Relaxed structures from a DFT study of an adlayer of dmap on Al-terminated θ-CuAl2(001)

They can include metastable forms and reference structures, such as a clean host or a free molecule. Learned potentials proposed many of the starting structures, and made any amorphous part.

A slab (Al64C35Cu24H84N7O7), relaxed in rev-vdW-DF2 with the first 48 atoms held:
221
Lattice="12.0884 0 0 0 12.0884 0 0 0 27.5" pbc="T T F"
Al 3.979 0.957 6
Al 10.023 0.957 6
Al 0.957 2.065 6
Al 7.001 2.065 6
Al 5.088 3.979 6
Al 11.132 3.979 6
Al 2.065 5.088 6
Al 8.11 5.088 6
Al 3.979 7.001 6
Al 10.023 7.001 6
Al 0.957 8.11 6
Al 7.001 8.11 6
Al 5.088 10.023 6
Al 11.132 10.023 6
Al 2.065 11.132 6
Al 8.11 11.132 6
Cu 0 0 7.218
Cu 6.044 0 7.218
Cu 3.022 3.022 7.218
Cu 9.066 3.022 7.218
Cu 0 6.044 7.218
Cu 6.044 6.044 7.218
Cu 3.022 9.066 7.218
Cu 9.066 9.066 7.218
Al 2.065 0.957 8.435
Al 8.11 0.957 8.435
Al 5.088 2.065 8.435
Al 11.132 2.065 8.435
Al 0.957 3.979 8.435
Al 7.001 3.979 8.435
Al 3.979 5.088 8.435
Al 10.023 5.088 8.435
Al 2.065 7.001 8.435
Al 8.11 7.001 8.435
Al 5.088 8.11 8.435
Al 11.132 8.11 8.435
Al 0.957 10.023 8.435
Al 7.001 10.023 8.435
Al 3.979 11.132 8.435
Al 10.023 11.132 8.435
Cu 0 0 9.653
Cu 6.044 0 9.653
Cu 3.022 3.022 9.653
Cu 9.066 3.022 9.653
Cu 0 6.044 9.653
Cu 6.044 6.044 9.653
Cu 3.022 9.066 9.653
Cu 9.066 9.066 9.653
Al 2.155 5.126 10.631
Al 11.194 9.922 10.596
Al 0.928 2.159 10.747
Al 6.967 8.092 10.743
Al 5.104 9.968 10.709
Al 3.968 0.942 10.79
Al 9.985 0.946 10.776
Al 7.006 2.062 10.778
Al 5.073 4.017 10.811
Al 11.138 4.033 10.807
Al 8.164 5.144 10.785
Al 4.019 7.046 10.801
Al 0.96 8.067 10.836
Al 2.073 11.159 10.801
Al 8.139 11.159 10.797
Al 10.065 7.052 10.929
Cu 0.025 0.122 12.09
Cu 2.964 9.063 12.1
Cu 9.063 3.019 12.176
Cu 3.069 3.123 12.175
Cu 5.907 6.089 12.233
Cu 9.042 8.998 12.193
Cu 6.079 12.032 12.184
Cu 12.01 6.172 12.275
Al 6.812 9.787 12.844
Al 0.66 9.93 12.821
Al 10.091 11.057 12.774
Al 2.105 1.022 12.93
Al 5.15 2.108 12.942
Al 11.208 2.209 12.944
Al 6.924 3.975 12.915
Al 2.294 6.521 12.862
Al 1.05 4.104 13.023
Al 8.059 6.928 12.982
Al 3.951 11.121 12.962
Al 10.012 5.091 13.115
Al 7.898 1.143 13.312
Al 4.512 7.779 13.497
Al 11.053 8.213 13.783
Al 4.36 4.607 14.054
O 9.194 12.014 14.064
O 5.895 8.871 14.249
O 3.045 0.113 14.344
O 0.083 3.117 14.398
O 8.898 5.931 14.436
H 10.216 1.502 14.902
H 1.617 8.633 14.901
H 2.7 10.025 14.925
H 11.879 11.917 15.062
C 9.847 0.495 15.203
H 0.448 5.711 15.21
H 6.568 6.88 15.2
H 1.84 2.339 15.293
H 8.796 3.263 15.343
H 5.12 10.492 15.255
H 6.158 0.068 15.409
H 10.735 4.208 15.415
C 2.445 9.103 15.449
N 7.689 1.48 15.496
H 7.031 3.471 15.481
H 2.13 6.667 15.533
N 3.575 8.161 15.481
C 5.618 9.532 15.495
H 5.611 1.752 15.614
C 11.73 3.776 15.63
O 11.041 8.076 15.586
H 7.65 10.22 15.572
H 10.715 10.68 15.554
C 2.606 0.366 15.723
H 3.564 2.281 15.69
C 10.989 11.733 15.679
C 7.891 2.89 15.842
C 8.573 6.411 15.793
H 8.876 7.467 15.788
H 1.595 12.018 15.806
C 6.367 1.016 15.918
C 2.583 1.856 15.937
O 4.658 4.324 15.897
H 1.63 4.564 15.922
C 0.584 4.907 15.949
H 6.7 5.291 15.94
H 3.753 6.132 16.006
C 7.089 6.312 15.981
C 3.033 6.944 16.081
C 8.722 0.67 16.181
C 6.906 9.77 16.247
C 4.702 8.631 16.294
H 8.315 11.773 16.424
H 2.108 9.321 16.477
H 4.526 0.094 16.638
H 10.598 2.26 16.64
H 5.277 7.748 16.58
H 7.319 8.823 16.612
H 11.886 9.658 16.623
H 3.544 10.72 16.591
H 0.247 1.973 16.701
H 11.213 11.922 16.737
C 11.56 2.755 16.784
H 9.376 4.632 16.793
C 11.316 8.727 16.818
C 3.512 11.797 16.762
H 7.983 3.008 16.934
H 0.364 5.324 16.937
C 9.353 5.722 16.936
H 10.387 6.078 16.888
H 9.462 9.855 16.894
H 6.34 0.886 17.014
H 2.362 2.08 16.988
H 6.854 6.739 16.964
H 9.02 1.145 17.129
H 2.785 7.133 17.136
H 6.744 10.43 17.113
H 1.067 7.706 17.243
H 4.364 9.109 17.23
H 3.188 3.996 17.311
C 4.266 4.229 17.285
H 6.039 3.058 17.532
H 9.343 8.183 17.46
C 9.971 9.079 17.503
H 4.549 2.093 17.634
H 5.084 6.244 17.665
C 0.115 7.893 17.733
H 1.057 0.201 17.868
C 5.024 3.039 17.944
H 7.071 4.846 17.939
H 11.762 6.925 17.982
N 11.511 3.335 18.137
H 1.42 4.041 18.149
C 4.489 5.485 18.172
N 3.134 12.063 18.162
N 8.785 6.038 18.272
H 1.556 10.62 18.302
H 3.538 5.942 18.476
C 1.763 11.702 18.471
H 9.649 2.462 18.614
C 7.816 5.043 18.711
H 0.297 8.428 18.679
H 11.581 10.826 18.699
C 0.727 3.469 18.773
H 5.074 11.51 18.776
H 9.958 11.585 18.752
N 10.013 9.456 18.92
H 1.192 2.482 18.988
C 10.667 2.542 19.02
H 8.306 4.081 18.976
H 3.849 10.225 19.011
C 4.024 11.325 19.049
H 5.024 5.196 19.084
H 8.008 10.188 19.142
H 11.062 1.514 19.183
C 10.59 10.761 19.161
H 10.514 5.344 19.339
C 9.785 6.178 19.336
H 10.318 7.131 19.268
H 8.227 8.413 19.303
H 7.123 2.328 19.369
N 5.167 3.086 19.403
C 8.688 9.387 19.521
H 1.561 11.919 19.532
H 7.286 5.402 19.605
H 5.898 1.082 19.735
H 0.611 4.003 19.73
H 3.383 1.989 19.866
C 6.167 2.15 19.884
H 3.234 3.772 19.857
H 10.597 3.033 20.003
C 3.905 2.938 20.111
H 3.874 11.651 20.09
H 10.7 10.932 20.244
H 9.257 6.175 20.302
H 8.769 9.511 20.612
H 6.328 2.305 20.962
H 4.088 2.975 21.196
